Relaxed structures from a DFT study of the reaction Al* + TiF4(g) → [1 Ti in Al's place, with 1 F adsorbed]* + AlF3(g) at a top Al atom (originally bonded to 3 O) on bare amorphous Al2O3

They can include metastable forms and reference structures, such as a clean host or a free molecule. Learned potentials proposed many of the starting structures, and made any amorphous part.

A slab (Al35FH6O57Ti), relaxed in r2SCAN+rVV10 with the first 52 atoms held:
100
Lattice="10.3634 0 0 -0.0736 10.699 0 0 0 30" pbc="T T F"
H 0.559 4.656 6
H 9.607 0.713 6.199
H 5.632 10.403 6.731
O 0.467 5.129 6.829
O 9.748 10.666 6.761
H 9.216 6.821 7.071
O 5.081 10.394 7.52
H 5.85 3.325 7.611
H 1.074 0.032 7.696
O 8.667 6.339 7.703
O 9.895 2.857 7.856
O 7.309 9.059 7.923
O 7.394 1.112 8.008
O 5.21 2.731 8.013
O 2.407 3.369 8.13
Al 9.449 4.684 8.081
Al 1.776 5.05 8.104
O 2.843 6.349 8.106
Al 8.641 10.293 8.097
O 1.708 0.529 8.281
Al 1.059 2.227 8.485
Al 5.694 1.061 8.626
O 7.882 4.029 8.639
O 9.609 8.793 8.656
Al 8.473 2.212 8.85
Al 5.698 9.097 8.78
Al 8.071 7.672 8.858
O 3.776 9.044 9.201
Al 3.864 3.176 9.336
O 0.419 4.942 9.326
O 9.387 0.712 9.424
Al 3.141 7.388 9.432
O 4.031 1.361 9.509
O 6.329 7.542 9.528
Al 2.936 10.63 9.5
O 5.972 10.427 9.972
Al 6.879 4.149 10.114
O 0.801 2.328 10.245
O 5.134 4.168 10.174
Al 10.305 8.272 10.16
O 1.593 7.613 10.329
O 9.011 7.104 10.36
O 7.605 2.534 10.503
O 2.728 4.054 10.619
Al 0.226 0.58 10.739
O 4.096 6.629 10.674
Al 0.954 4.024 10.781
O 1.936 10.629 10.955
O 7.274 5.504 11.122
Al 5.875 6.843 11.183
O 9.971 9.604 11.252
Al 4.009 4.947 11.604
Al 5.886 10.114 11.679
Al 8.949 6.038 11.774
Al 8.098 1.836 12
O 10.15 4.622 11.998
Al 1.828 7.173 12.05
O 6.287 8.396 12.146
O 9.779 1.367 12.179
O 7.246 0.376 12.475
O 0.106 7.339 12.494
O 2.455 5.626 12.621
O 4.393 10.534 12.55
O 4.58 3.474 12.689
O 5.202 5.953 12.652
Al 2.518 10.357 12.694
O 2.537 8.51 12.939
Al 10.087 9.013 12.93
O 2.335 1.486 13.226
O 7.588 2.807 13.421
Al 0.582 1.369 13.537
O 8.526 5.833 13.493
O 0.766 10.306 13.555
Al 3.503 2.619 13.818
Al 5.924 3.266 13.847
Al 6.904 8.347 13.821
O 8.537 9.06 13.773
Al 9.896 4.656 13.88
Al 7.794 10.634 14.135
O 0.007 2.896 14.184
Al 4.847 0.041 14.331
Al 2.41 5.369 14.384
Al 5.119 6.06 14.374
O 5.006 1.802 14.508
O 6.277 9.864 14.595
Al 2.695 8.37 14.749
O 0.735 5.551 14.836
Al 8.743 2.647 14.878
O 3.005 3.866 14.852
O 6.092 4.657 14.914
O 3.521 6.711 14.901
O 6.453 7.083 14.863
O 3.415 9.921 14.952
Al 7.71 5.723 15.106
O 8.711 0.977 15.153
O 8.711 4.261 15.425
O 1.139 8.149 15.507
O 8.792 6.829 16.058
Ti 0.173 6.791 16.174
F 0.779 6.284 17.765

A slab (Al35FH6O57Ti), relaxed in r2SCAN+rVV10 with the first 52 atoms held:
100
Lattice="10.3634 0 0 -0.0736 10.699 0 0 0 30" pbc="T T F"
H 0.559 4.656 6
H 9.607 0.713 6.199
H 5.632 10.403 6.731
O 0.467 5.129 6.829
O 9.748 10.666 6.761
H 9.216 6.821 7.071
O 5.081 10.394 7.52
H 5.85 3.325 7.611
H 1.074 0.032 7.696
O 8.667 6.339 7.703
O 9.895 2.857 7.856
O 7.309 9.059 7.923
O 7.394 1.112 8.008
O 5.21 2.731 8.013
O 2.407 3.369 8.13
Al 9.449 4.684 8.081
Al 1.776 5.05 8.104
O 2.843 6.349 8.106
Al 8.641 10.293 8.097
O 1.708 0.529 8.281
Al 1.059 2.227 8.485
Al 5.694 1.061 8.626
O 7.882 4.029 8.639
O 9.609 8.793 8.656
Al 8.473 2.212 8.85
Al 5.698 9.097 8.78
Al 8.071 7.672 8.858
O 3.776 9.044 9.201
Al 3.864 3.176 9.336
O 0.419 4.942 9.326
O 9.387 0.712 9.424
Al 3.141 7.388 9.432
O 4.031 1.361 9.509
O 6.329 7.542 9.528
Al 2.936 10.63 9.5
O 5.972 10.427 9.972
Al 6.879 4.149 10.114
O 0.801 2.328 10.245
O 5.134 4.168 10.174
Al 10.305 8.272 10.16
O 1.593 7.613 10.329
O 9.011 7.104 10.36
O 7.605 2.534 10.503
O 2.728 4.054 10.619
Al 0.226 0.58 10.739
O 4.096 6.629 10.674
Al 0.954 4.024 10.781
O 1.936 10.629 10.955
O 7.274 5.504 11.122
Al 5.875 6.843 11.183
O 9.971 9.604 11.252
Al 4.009 4.947 11.604
Al 8.884 5.966 11.71
Al 5.913 10.124 11.668
Al 8.07 1.662 11.993
O 10.134 4.669 11.956
Al 1.948 7.274 12.087
O 9.811 1.334 12.181
O 6.318 8.392 12.151
O 7.333 0.184 12.361
O 2.494 5.681 12.62
O 5.228 5.941 12.617
O 4.477 10.596 12.619
O 4.569 3.486 12.717
Al 2.604 10.431 12.686
O 0.273 7.537 12.759
O 2.74 8.587 12.933
Al 10.087 9.219 12.913
O 2.348 1.501 13.273
O 7.568 2.714 13.393
O 8.683 5.999 13.495
Al 0.552 1.337 13.608
O 0.883 10.309 13.572
Al 5.938 3.274 13.845
Al 9.948 4.622 13.834
Al 6.993 8.549 13.784
Al 3.506 2.638 13.879
O 0.075 2.948 14.09
O 8.775 8.92 14.108
Al 5.183 6.154 14.321
Al 5.035 0.088 14.396
Al 2.444 5.417 14.399
O 5.032 1.859 14.577
Al 8.794 2.604 14.738
O 0.739 5.624 14.69
O 6.546 7.172 14.738
Al 2.831 8.423 14.759
O 6.527 9.993 14.758
O 2.981 3.9 14.885
O 6.132 4.725 14.86
O 3.589 6.74 14.895
Ti 10.146 7.253 14.882
O 9.162 0.954 14.999
Al 7.718 5.73 15.073
O 3.666 9.885 15.072
O 8.699 4.232 15.264
O 1.212 8.163 15.425
Al 8.216 10.217 15.356
O 8.882 6.774 15.989
F 8.389 9.704 16.902

A slab (Al35FH6O57Ti), relaxed in r2SCAN+rVV10 with the first 52 atoms held:
100
Lattice="10.3634 0 0 -0.0736 10.699 0 0 0 30" pbc="T T F"
H 0.559 4.656 6
H 9.607 0.713 6.199
H 5.632 10.403 6.731
O 0.467 5.129 6.829
O 9.748 10.666 6.761
H 9.216 6.821 7.071
O 5.081 10.394 7.52
H 5.85 3.325 7.611
H 1.074 0.032 7.696
O 8.667 6.339 7.703
O 9.895 2.857 7.856
O 7.309 9.059 7.923
O 7.394 1.112 8.008
O 5.21 2.731 8.013
O 2.407 3.369 8.13
Al 9.449 4.684 8.081
Al 1.776 5.05 8.104
O 2.843 6.349 8.106
Al 8.641 10.293 8.097
O 1.708 0.529 8.281
Al 1.059 2.227 8.485
Al 5.694 1.061 8.626
O 7.882 4.029 8.639
O 9.609 8.793 8.656
Al 8.473 2.212 8.85
Al 5.698 9.097 8.78
Al 8.071 7.672 8.858
O 3.776 9.044 9.201
Al 3.864 3.176 9.336
O 0.419 4.942 9.326
O 9.387 0.712 9.424
Al 3.141 7.388 9.432
O 4.031 1.361 9.509
O 6.329 7.542 9.528
Al 2.936 10.63 9.5
O 5.972 10.427 9.972
Al 6.879 4.149 10.114
O 0.801 2.328 10.245
O 5.134 4.168 10.174
Al 10.305 8.272 10.16
O 1.593 7.613 10.329
O 9.011 7.104 10.36
O 7.605 2.534 10.503
O 2.728 4.054 10.619
Al 0.226 0.58 10.739
O 4.096 6.629 10.674
Al 0.954 4.024 10.781
O 1.936 10.629 10.955
O 7.274 5.504 11.122
Al 5.875 6.843 11.183
O 9.971 9.604 11.252
Al 4.009 4.947 11.604
Al 5.924 10.069 11.684
Al 8.888 6.137 11.823
Al 8.097 1.787 11.968
Al 1.846 7.168 12.046
O 10.104 4.657 12.091
O 6.349 8.371 12.109
O 9.801 1.38 12.191
O 7.267 0.349 12.471
O 0.13 7.336 12.509
O 4.418 10.52 12.51
O 2.442 5.605 12.626
O 4.569 3.49 12.677
O 5.18 5.978 12.672
Al 2.576 10.34 12.688
O 2.577 8.487 12.926
Al 10.117 9.021 12.933
O 2.372 1.486 13.173
O 7.57 2.834 13.31
O 8.13 6.529 13.374
Al 0.649 1.316 13.509
O 0.827 10.282 13.547
Al 7.142 8.121 13.725
Al 3.532 2.596 13.808
Al 5.929 3.288 13.799
O 8.627 9.14 13.831
Al 10.208 4.503 13.9
Al 7.732 10.606 14.176
Al 4.9 0.005 14.291
O 0.079 2.775 14.275
Al 2.508 5.384 14.394
Al 5.165 6.132 14.399
O 5.043 1.792 14.461
O 6.268 9.761 14.528
Al 8.695 2.68 14.734
Al 2.727 8.394 14.735
O 2.989 3.834 14.839
O 6.147 4.685 14.865
O 0.832 5.562 14.862
O 3.548 6.733 14.92
O 3.396 9.974 14.883
O 8.779 4.403 14.988
Al 7.712 5.852 15.013
O 6.402 7.17 15.014
O 8.489 1.076 15.195
O 1.177 8.171 15.514
O 8.856 6.781 16.062
Ti 0.233 6.814 16.19
F 0.834 6.299 17.779

A slab (Al35FH6O57Ti), relaxed in r2SCAN+rVV10 with the first 52 atoms held:
100
Lattice="10.3634 0 0 -0.0736 10.699 0 0 0 30" pbc="T T F"
H 0.559 4.656 6
H 9.607 0.713 6.199
H 5.632 10.403 6.731
O 0.467 5.129 6.829
O 9.748 10.666 6.761
H 9.216 6.821 7.071
O 5.081 10.394 7.52
H 5.85 3.325 7.611
H 1.074 0.032 7.696
O 8.667 6.339 7.703
O 9.895 2.857 7.856
O 7.309 9.059 7.923
O 7.394 1.112 8.008
O 5.21 2.731 8.013
O 2.407 3.369 8.13
Al 9.449 4.684 8.081
Al 1.776 5.05 8.104
O 2.843 6.349 8.106
Al 8.641 10.293 8.097
O 1.708 0.529 8.281
Al 1.059 2.227 8.485
Al 5.694 1.061 8.626
O 7.882 4.029 8.639
O 9.609 8.793 8.656
Al 8.473 2.212 8.85
Al 5.698 9.097 8.78
Al 8.071 7.672 8.858
O 3.776 9.044 9.201
Al 3.864 3.176 9.336
O 0.419 4.942 9.326
O 9.387 0.712 9.424
Al 3.141 7.388 9.432
O 4.031 1.361 9.509
O 6.329 7.542 9.528
Al 2.936 10.63 9.5
O 5.972 10.427 9.972
Al 6.879 4.149 10.114
O 0.801 2.328 10.245
O 5.134 4.168 10.174
Al 10.305 8.272 10.16
O 1.593 7.613 10.329
O 9.011 7.104 10.36
O 7.605 2.534 10.503
O 2.728 4.054 10.619
Al 0.226 0.58 10.739
O 4.096 6.629 10.674
Al 0.954 4.024 10.781
O 1.936 10.629 10.955
O 7.274 5.504 11.122
Al 5.875 6.843 11.183
O 9.971 9.604 11.252
Al 4.009 4.947 11.604
Al 8.889 5.979 11.732
Al 5.93 10.127 11.708
Al 8.13 1.79 11.992
O 10.099 4.639 11.962
O 9.816 1.354 12.143
Al 1.912 7.237 12.072
O 6.34 8.395 12.157
O 7.321 0.316 12.558
O 2.454 5.65 12.607
O 5.21 5.957 12.635
O 4.442 10.555 12.587
O 4.57 3.482 12.708
O 0.203 7.471 12.713
Al 2.555 10.399 12.671
O 2.713 8.534 12.913
Al 10.068 9.167 12.901
O 2.299 1.478 13.269
O 7.609 2.805 13.35
O 8.614 5.965 13.525
O 0.895 10.246 13.498
Al 0.492 1.281 13.65
Al 3.457 2.634 13.828
Al 5.929 3.188 13.863
Al 9.854 4.538 13.858
Al 6.904 8.363 13.856
O 8.616 8.971 13.935
O 0.039 2.919 14.157
Al 7.898 0.021 14.342
Al 4.863 0.038 14.39
Al 2.356 5.386 14.385
Al 5.087 6.034 14.356
O 4.932 1.799 14.513
O 9.39 0.821 14.709
O 0.653 5.584 14.684
Al 2.731 8.376 14.73
O 6.317 9.855 14.658
O 6.437 7.051 14.843
Ti 10.045 7.191 14.847
Al 8.736 2.503 14.892
O 2.97 3.898 14.857
O 6.069 4.63 14.889
O 3.501 6.7 14.899
Al 7.646 5.639 15.122
O 3.493 9.869 15.068
O 8.662 4.186 15.328
O 1.1 8.124 15.369
F 7.332 1.519 15.524
O 8.789 6.776 15.989

A slab (Al35FH6O57Ti), relaxed in r2SCAN+rVV10 with the first 52 atoms held:
100
Lattice="10.3634 0 0 -0.0736 10.699 0 0 0 30" pbc="T T F"
H 0.559 4.656 6
H 9.607 0.713 6.199
H 5.632 10.403 6.731
O 0.467 5.129 6.829
O 9.748 10.666 6.761
H 9.216 6.821 7.071
O 5.081 10.394 7.52
H 5.85 3.325 7.611
H 1.074 0.032 7.696
O 8.667 6.339 7.703
O 9.895 2.857 7.856
O 7.309 9.059 7.923
O 7.394 1.112 8.008
O 5.21 2.731 8.013
O 2.407 3.369 8.13
Al 9.449 4.684 8.081
Al 1.776 5.05 8.104
O 2.843 6.349 8.106
Al 8.641 10.293 8.097
O 1.708 0.529 8.281
Al 1.059 2.227 8.485
Al 5.694 1.061 8.626
O 7.882 4.029 8.639
O 9.609 8.793 8.656
Al 8.473 2.212 8.85
Al 5.698 9.097 8.78
Al 8.071 7.672 8.858
O 3.776 9.044 9.201
Al 3.864 3.176 9.336
O 0.419 4.942 9.326
O 9.387 0.712 9.424
Al 3.141 7.388 9.432
O 4.031 1.361 9.509
O 6.329 7.542 9.528
Al 2.936 10.63 9.5
O 5.972 10.427 9.972
Al 6.879 4.149 10.114
O 0.801 2.328 10.245
O 5.134 4.168 10.174
Al 10.305 8.272 10.16
O 1.593 7.613 10.329
O 9.011 7.104 10.36
O 7.605 2.534 10.503
O 2.728 4.054 10.619
Al 0.226 0.58 10.739
O 4.096 6.629 10.674
Al 0.954 4.024 10.781
O 1.936 10.629 10.955
O 7.274 5.504 11.122
Al 5.875 6.843 11.183
O 9.971 9.604 11.252
Al 4.009 4.947 11.604
Al 8.891 5.979 11.732
Al 5.91 10.127 11.696
Al 8.13 1.82 11.998
O 10.089 4.623 11.971
Al 1.94 7.232 12.064
O 9.814 1.359 12.154
O 6.318 8.398 12.151
O 7.346 0.3 12.468
O 2.464 5.643 12.605
O 5.209 5.969 12.636
O 4.44 10.566 12.599
O 4.589 3.487 12.748
O 0.233 7.445 12.689
Al 2.547 10.424 12.679
O 2.696 8.555 12.913
Al 10.125 9.13 12.881
O 2.279 1.486 13.278
O 7.588 2.778 13.377
O 8.606 6.014 13.514
O 0.868 10.266 13.528
Al 0.453 1.296 13.679
Al 3.456 2.63 13.837
Al 6.893 8.338 13.838
Al 9.846 4.532 13.87
O 8.629 8.935 13.855
Al 5.936 3.166 13.958
Al 7.9 10.615 14.144
O 0.008 2.908 14.215
Al 4.883 0.032 14.406
Al 2.354 5.376 14.384
Al 5.077 6.03 14.357
O 4.913 1.782 14.546
O 6.374 9.89 14.617
O 9.261 0.846 14.745
O 0.654 5.586 14.678
Al 2.736 8.37 14.733
Ti 10.045 7.184 14.838
O 2.955 3.889 14.868
O 6.069 4.654 14.912
O 3.49 6.695 14.893
O 6.408 7.07 14.857
Al 8.669 2.548 14.978
Al 7.637 5.676 15.125
O 3.537 9.834 15.088
O 8.686 4.267 15.301
O 1.093 8.139 15.343
F 7.267 1.998 15.81
O 8.775 6.833 15.979

A slab (Al35FH6O57Ti), relaxed in r2SCAN+rVV10 with the first 52 atoms held:
100
Lattice="10.3634 0 0 -0.0736 10.699 0 0 0 30" pbc="T T F"
H 0.559 4.656 6
H 9.607 0.713 6.199
H 5.632 10.403 6.731
O 0.467 5.129 6.829
O 9.748 10.666 6.761
H 9.216 6.821 7.071
O 5.081 10.394 7.52
H 5.85 3.325 7.611
H 1.074 0.032 7.696
O 8.667 6.339 7.703
O 9.895 2.857 7.856
O 7.309 9.059 7.923
O 7.394 1.112 8.008
O 5.21 2.731 8.013
O 2.407 3.369 8.13
Al 9.449 4.684 8.081
Al 1.776 5.05 8.104
O 2.843 6.349 8.106
Al 8.641 10.293 8.097
O 1.708 0.529 8.281
Al 1.059 2.227 8.485
Al 5.694 1.061 8.626
O 7.882 4.029 8.639
O 9.609 8.793 8.656
Al 8.473 2.212 8.85
Al 5.698 9.097 8.78
Al 8.071 7.672 8.858
O 3.776 9.044 9.201
Al 3.864 3.176 9.336
O 0.419 4.942 9.326
O 9.387 0.712 9.424
Al 3.141 7.388 9.432
O 4.031 1.361 9.509
O 6.329 7.542 9.528
Al 2.936 10.63 9.5
O 5.972 10.427 9.972
Al 6.879 4.149 10.114
O 0.801 2.328 10.245
O 5.134 4.168 10.174
Al 10.305 8.272 10.16
O 1.593 7.613 10.329
O 9.011 7.104 10.36
O 7.605 2.534 10.503
O 2.728 4.054 10.619
Al 0.226 0.58 10.739
O 4.096 6.629 10.674
Al 0.954 4.024 10.781
O 1.936 10.629 10.955
O 7.274 5.504 11.122
Al 5.875 6.843 11.183
O 9.971 9.604 11.252
Al 4.009 4.947 11.604
Al 8.892 5.961 11.738
Al 5.946 10.141 11.693
Al 8.139 1.889 12.019
O 10.063 4.556 11.968
Al 1.919 7.216 12.057
O 9.834 1.39 12.19
O 6.337 8.408 12.166
O 7.364 0.35 12.474
O 2.446 5.637 12.602
O 5.207 5.965 12.642
O 4.461 10.563 12.579
O 4.544 3.496 12.709
O 0.19 7.412 12.668
Al 2.569 10.415 12.68
O 2.655 8.557 12.895
Al 10.13 9.117 12.89
O 7.557 3.001 13.184
O 2.346 1.465 13.293
O 8.594 5.92 13.53
O 0.842 10.285 13.552
Al 0.518 1.32 13.652
Al 5.969 3.259 13.798
Al 9.734 4.373 13.832
Al 3.502 2.636 13.867
Al 6.9 8.365 13.866
O 8.634 8.977 13.866
Al 7.921 10.67 14.13
Al 4.902 0.056 14.371
O 0.248 2.897 14.358
Al 2.326 5.353 14.379
Al 5.073 6.043 14.367
O 5.035 1.816 14.516
O 0.599 5.475 14.628
O 6.393 9.932 14.627
Al 2.727 8.365 14.714
Ti 10.037 7.074 14.81
O 9.11 0.996 14.881
O 3.017 3.908 14.887
O 6.053 4.647 14.91
O 3.473 6.695 14.879
O 6.428 7.064 14.853
O 3.532 9.851 15.022
Al 7.634 5.588 15.13
O 8.647 4.102 15.324
O 1.081 8.07 15.281
Al 9.41 2.568 15.683
O 8.783 6.724 15.974
F 9.805 2.315 17.257
